Relaxed surfaces of Zr3C2O4Sc2 (P-3m1)

Miller indices refer to the conventional cell with roughly a = 3.3 Å, c = 13.1 Å. A slab's termination, or an adsorbate's site, needn't be the most stable one. Unless it was free, the lattice is the bulk crystal's, which may come from another functional.

A (0001) slab (2 C, 4 O, 2 Sc and 3 Zr atoms), relaxed in r2SCAN:
11
Lattice="3.3328 0 0 -1.6664 2.8863 0 0 0 27.0775" pbc="T T F"
O 0 1.924 7.437
Sc 1.666 0.962 8.101
O 0 0 9.496
Zr 0 1.924 10.977
C 1.666 0.962 12.117
Zr 0 0 13.539
C 0 1.924 14.96
Zr 1.666 0.962 16.1
O 0 0 17.581
Sc 0 1.924 18.976
O 1.666 0.962 19.641
